Relaxed point defects in GePSe (Pnna)

Each is one defect in a periodic cell, named by the atoms that it adds and removes. Nearby atoms may have rearranged, and its site needn't be the most stable one. Unless it was free, the lattice is the bulk crystal's, which may come from another functional.

One Se vacancy (Ge16P16Se15), relaxed in r2SCAN+rVV10:
47
Lattice="9.9192 0 0 4.9596 -9.889 0 0 0 -11.9327" pbc="T T T"
Se 7.127 -6.55 -10.68
Se 10.259 -3.378 -10.675
Se 5.363 -3.38 -10.589
Se 12.083 -6.499 -10.537
P 9.449 -9.134 -10.312
P 2.912 -0.778 -10.252
P 14.326 -9.15 -10.171
P 7.815 -0.832 -10.221
Ge 6.172 -5.058 -9.144
Ge 11.264 -4.815 -9.109
Ge 8.562 -7.411 -8.998
Ge 8.84 -2.528 -8.978
Ge 4.172 -2.253 -8.864
Ge 13.323 -7.516 -8.798
Ge 5.989 -0.271 -8.752
Ge 1.223 -0.015 -8.767
P 9.539 -5.693 -7.655
P 7.88 -4.243 -7.661
P 4.51 -5.752 -7.576
P 3.085 -4.078 -7.568
Se 7.097 -8.281 -7.305
Se 10.339 -1.697 -7.302
Se 11.797 -8.511 -7.225
Se 4.576 -8.224 -4.73
Se 9.472 -8.173 -4.67
Se 7.812 -1.651 -4.722
Se 2.9 -1.596 -4.712
P 7.008 -5.663 -4.276
P 11.965 -5.656 -4.294
P 5.392 -4.164 -4.273
P 10.347 -4.16 -4.273
Ge 13.635 -9.877 -3.285
Ge 8.679 -9.855 -3.221
Ge 6.007 -7.384 -3.009
Ge 10.983 -7.372 -3.006
Ge 1.443 -2.451 -3.016
Ge 6.384 -2.461 -2.99
Ge 3.724 -4.925 -2.761
Ge 8.685 -4.924 -2.741
P 11.988 -9.095 -1.763
P 0.426 -0.742 -1.762
P 6.99 -9.104 -1.736
P 5.415 -0.724 -1.732
Se 4.61 -6.528 -1.285
Se 9.626 -6.501 -1.265
Se 2.826 -3.323 -1.291
Se 7.768 -3.337 -1.27

One Se vacancy (Ge16P16Se15, charge +2), relaxed in r2SCAN+rVV10:
47
Lattice="9.9192 0 0 4.9596 -9.889 0 0 0 -11.9327" pbc="T T T"
Se 7.052 -6.602 -10.727
Se 10.258 -3.374 -10.704
Se 5.358 -3.455 -10.611
Se 12.048 -6.56 -10.522
P 9.457 -9.17 -10.342
P 2.92 -0.817 -10.285
P 7.819 -0.882 -10.174
P 14.303 -9.21 -10.147
Ge 11.321 -4.793 -9.163
Ge 8.528 -7.446 -9.078
Ge 6.142 -5.127 -9.144
Ge 8.874 -2.572 -8.946
Ge 4.171 -2.311 -8.903
Ge 13.298 -7.562 -8.775
Ge 5.965 -0.318 -8.757
Ge 1.24 -0.056 -8.782
P 9.544 -5.72 -7.788
P 7.886 -4.318 -7.663
P 4.493 -5.787 -7.56
P 3.085 -4.088 -7.56
Se 7.094 -8.284 -7.342
Se 10.386 -1.726 -7.293
Se 11.772 -8.589 -7.189
Se 4.584 -8.184 -4.715
Se 2.907 -1.569 -4.686
Se 7.817 -1.562 -4.731
Se 9.449 -8.152 -4.645
P 7.016 -5.633 -4.276
P 11.963 -5.635 -4.291
P 5.402 -4.128 -4.266
P 10.356 -4.129 -4.237
Ge 13.622 -9.807 -3.259
Ge 8.69 -9.838 -3.186
Ge 6.011 -7.339 -2.991
Ge 10.975 -7.341 -2.99
Ge 1.456 -2.42 -2.989
Ge 6.387 -2.413 -2.999
Ge 3.724 -4.889 -2.761
Ge 8.683 -4.904 -2.741
P 0.436 -0.692 -1.765
P 6.995 -9.066 -1.716
P 11.986 -9.047 -1.73
P 5.432 -0.698 -1.709
Se 4.615 -6.471 -1.272
Se 2.853 -3.288 -1.272
Se 7.803 -3.276 -1.293
Se 9.614 -6.465 -1.249

One Se vacancy (Ge16P16Se15, charge -2), loosely relaxed in r2SCAN+rVV10:
47
Lattice="9.9192 0 0 4.9596 -9.889 0 0 0 -11.9327" pbc="T T T"
Se 12.092 -6.566 -10.707
Se 7.132 -6.496 -10.733
Se 10.277 -3.421 -10.702
Se 5.249 -3.212 -10.447
P 9.552 -9.222 -10.17
P 14.42 -9.168 -10.24
P 2.967 -0.864 -10.177
P 7.835 -0.767 -10.197
Ge 6.172 -4.957 -9.213
Ge 11.206 -4.991 -9.184
Ge 13.43 -7.47 -8.951
Ge 8.53 -7.45 -9.047
Ge 8.873 -2.502 -9.031
Ge 1.265 -0.042 -8.805
Ge 4.049 -2.269 -8.469
Ge 6.139 -0.308 -8.48
P 4.536 -5.768 -7.7
P 9.452 -5.721 -7.712
P 7.865 -4.204 -7.743
P 2.907 -4.32 -7.637
Se 7.042 -8.26 -7.348
Se 11.945 -8.249 -7.283
Se 10.347 -1.693 -7.308
Se 7.745 -1.581 -4.785
Se 4.599 -8.202 -4.72
Se 9.475 -8.191 -4.658
Se 2.913 -1.597 -4.683
P 11.955 -5.666 -4.288
P 6.999 -5.649 -4.27
P 5.384 -4.173 -4.275
P 10.344 -4.163 -4.263
Ge 13.629 -9.872 -3.306
Ge 8.671 -9.849 -3.173
Ge 6.031 -7.393 -2.981
Ge 10.963 -7.363 -2.98
Ge 1.44 -2.455 -2.998
Ge 6.364 -2.426 -3.018
Ge 3.716 -4.92 -2.76
Ge 8.672 -4.915 -2.725
P 11.998 -9.086 -1.759
P 6.978 -9.14 -1.67
P 0.405 -0.752 -1.748
P 5.417 -0.701 -1.696
Se 4.591 -6.531 -1.288
Se 2.822 -3.325 -1.273
Se 7.775 -3.269 -1.296
Se 9.579 -6.52 -1.239

One Se vacancy (Ge16P16Se15, charge -1, atomic moments summing to 0.6 μB), relaxed in r2SCAN+rVV10:
47
Lattice="9.9192 0 0 4.9596 -9.889 0 0 0 -11.9327" pbc="T T T"
Se 7.118 -6.512 -10.701
Se 10.269 -3.4 -10.685
Se 12.087 -6.527 -10.609
Se 5.297 -3.291 -10.514
P 9.503 -9.158 -10.255
P 14.391 -9.142 -10.204
P 2.953 -0.819 -10.218
P 7.847 -0.784 -10.223
Ge 6.165 -4.997 -9.169
Ge 11.225 -4.903 -9.134
Ge 8.541 -7.42 -9.025
Ge 8.854 -2.51 -9.009
Ge 13.389 -7.483 -8.869
Ge 1.255 -0.034 -8.794
Ge 6.071 -0.277 -8.654
Ge 4.124 -2.247 -8.649
P 9.483 -5.706 -7.678
P 7.867 -4.215 -7.7
P 4.522 -5.756 -7.625
P 2.977 -4.207 -7.594
Se 11.885 -8.388 -7.261
Se 7.082 -8.284 -7.329
Se 10.346 -1.699 -7.314
Se 4.584 -8.22 -4.731
Se 9.477 -8.186 -4.664
Se 2.9 -1.605 -4.704
Se 7.786 -1.63 -4.745
P 7.004 -5.664 -4.274
P 11.96 -5.666 -4.295
P 5.388 -4.174 -4.272
P 10.343 -4.168 -4.272
Ge 13.631 -9.877 -3.296
Ge 8.673 -9.86 -3.207
Ge 6.01 -7.39 -3
Ge 10.974 -7.369 -2.992
Ge 1.442 -2.462 -3.01
Ge 6.38 -2.457 -2.998
Ge 3.715 -4.927 -2.761
Ge 8.677 -4.923 -2.734
P 11.99 -9.097 -1.762
P 0.417 -0.751 -1.763
P 6.983 -9.117 -1.717
P 5.416 -0.723 -1.723
Se 4.598 -6.533 -1.288
Se 9.6 -6.511 -1.253
Se 2.824 -3.328 -1.281
Se 7.767 -3.319 -1.272

One Se vacancy (Ge16P16Se15), relaxed in HSE06:
47
Lattice="9.9192 0 0 4.9596 -9.889 0 0 0 -11.9327" pbc="T T T"
Se 7.12 -6.577 -10.678
Se 10.275 -3.37 -10.669
Se 5.387 -3.364 -10.557
Se 12.062 -6.514 -10.521
P 9.44 -9.13 -10.286
P 2.907 -0.768 -10.218
P 7.819 -0.842 -10.18
P 14.325 -9.161 -10.127
Ge 6.183 -5.07 -9.158
Ge 11.265 -4.815 -9.114
Ge 8.548 -7.41 -8.991
Ge 8.858 -2.543 -8.976
Ge 4.167 -2.25 -8.861
Ge 13.312 -7.514 -8.797
Ge 5.979 -0.275 -8.75
Ge 1.223 -0.018 -8.737
P 9.545 -5.699 -7.674
P 7.885 -4.254 -7.687
P 4.507 -5.747 -7.611
P 3.086 -4.074 -7.588
Se 7.074 -8.255 -7.311
Se 10.349 -1.72 -7.311
Se 11.791 -8.518 -7.242
Se 4.559 -8.198 -4.718
Se 9.464 -8.159 -4.662
Se 7.826 -1.656 -4.705
Se 2.92 -1.623 -4.693
P 7.009 -5.66 -4.255
P 11.967 -5.653 -4.274
P 5.392 -4.165 -4.25
P 10.347 -4.163 -4.257
Ge 13.634 -9.867 -3.3
Ge 8.678 -9.851 -3.24
Ge 5.997 -7.378 -3.012
Ge 10.969 -7.362 -3.008
Ge 1.45 -2.458 -3.018
Ge 6.393 -2.458 -2.992
Ge 3.721 -4.92 -2.752
Ge 8.685 -4.918 -2.734
P 6.986 -9.106 -1.773
P 11.985 -9.09 -1.796
P 0.426 -0.74 -1.801
P 5.415 -0.715 -1.766
Se 4.599 -6.538 -1.299
Se 9.614 -6.504 -1.275
Se 2.835 -3.304 -1.301
Se 7.783 -3.314 -1.284

One Se vacancy (Ge16P16Se15, charge -1, atomic moments summing to 0.5 μB), relaxed in HSE06:
47
Lattice="9.9192 0 0 4.9596 -9.889 0 0 0 -11.9327" pbc="T T T"
Se 7.109 -6.545 -10.69
Se 10.278 -3.403 -10.676
Se 12.068 -6.554 -10.61
Se 5.304 -3.272 -10.486
P 9.491 -9.161 -10.224
P 14.398 -9.153 -10.163
P 7.846 -0.781 -10.183
P 2.961 -0.828 -10.149
Ge 6.172 -5.001 -9.189
Ge 11.223 -4.921 -9.146
Ge 8.524 -7.428 -9.011
Ge 8.868 -2.516 -9.011
Ge 13.384 -7.476 -8.877
Ge 1.256 -0.035 -8.755
Ge 4.144 -2.264 -8.611
Ge 6.065 -0.262 -8.64
P 4.522 -5.753 -7.661
P 9.485 -5.716 -7.7
P 7.874 -4.223 -7.731
P 2.966 -4.217 -7.621
Se 11.883 -8.368 -7.283
Se 7.05 -8.253 -7.326
Se 10.343 -1.714 -7.316
Se 4.555 -8.195 -4.721
Se 9.474 -8.172 -4.668
Se 2.922 -1.629 -4.692
Se 7.809 -1.642 -4.724
P 7.006 -5.662 -4.251
P 11.962 -5.662 -4.271
P 10.345 -4.17 -4.252
P 5.388 -4.169 -4.25
Ge 13.628 -9.867 -3.309
Ge 8.677 -9.854 -3.239
Ge 5.992 -7.384 -3.01
Ge 10.958 -7.362 -2.997
Ge 1.453 -2.463 -3.017
Ge 6.39 -2.453 -2.998
Ge 3.714 -4.92 -2.748
Ge 8.679 -4.917 -2.726
P 6.983 -9.113 -1.769
P 11.984 -9.093 -1.795
P 0.42 -0.745 -1.808
P 5.411 -0.714 -1.761
Se 4.592 -6.542 -1.299
Se 9.585 -6.518 -1.266
Se 2.836 -3.301 -1.295
Se 7.784 -3.297 -1.287

One Se vacancy (Ge16P16Se15, charge -2), relaxed in HSE06:
47
Lattice="9.9192 0 0 4.9596 -9.889 0 0 0 -11.9327" pbc="T T T"
Se 12.07 -6.605 -10.711
Se 7.118 -6.517 -10.71
Se 10.285 -3.433 -10.682
Se 5.233 -3.19 -10.408
P 14.436 -9.17 -10.199
P 7.842 -0.752 -10.164
P 9.552 -9.223 -10.136
P 2.987 -0.885 -10.111
Ge 11.191 -5.032 -9.194
Ge 6.172 -4.945 -9.222
Ge 8.516 -7.462 -9.036
Ge 13.428 -7.458 -8.96
Ge 8.88 -2.501 -9.033
Ge 1.275 -0.057 -8.779
Ge 6.145 -0.298 -8.455
Ge 4.068 -2.285 -8.395
P 7.873 -4.207 -7.767
P 4.536 -5.76 -7.728
P 9.442 -5.736 -7.729
P 2.882 -4.344 -7.675
Se 7.016 -8.247 -7.356
Se 11.934 -8.209 -7.321
Se 10.335 -1.701 -7.308
Se 7.787 -1.605 -4.752
Se 4.563 -8.179 -4.72
Se 9.475 -8.173 -4.663
Se 2.928 -1.62 -4.682
P 11.958 -5.658 -4.27
P 7.004 -5.651 -4.247
P 5.387 -4.166 -4.247
P 10.347 -4.162 -4.245
Ge 13.624 -9.854 -3.316
Ge 8.677 -9.847 -3.219
Ge 5.997 -7.379 -3
Ge 10.949 -7.352 -2.986
Ge 1.46 -2.458 -3.005
Ge 6.389 -2.432 -3.01
Ge 3.71 -4.914 -2.743
Ge 8.677 -4.906 -2.719
P 11.985 -9.083 -1.79
P 0.412 -0.741 -1.803
P 6.976 -9.118 -1.748
P 5.413 -0.704 -1.743
Se 4.59 -6.535 -1.294
Se 9.563 -6.52 -1.256
Se 2.842 -3.294 -1.281
Se 7.794 -3.261 -1.299
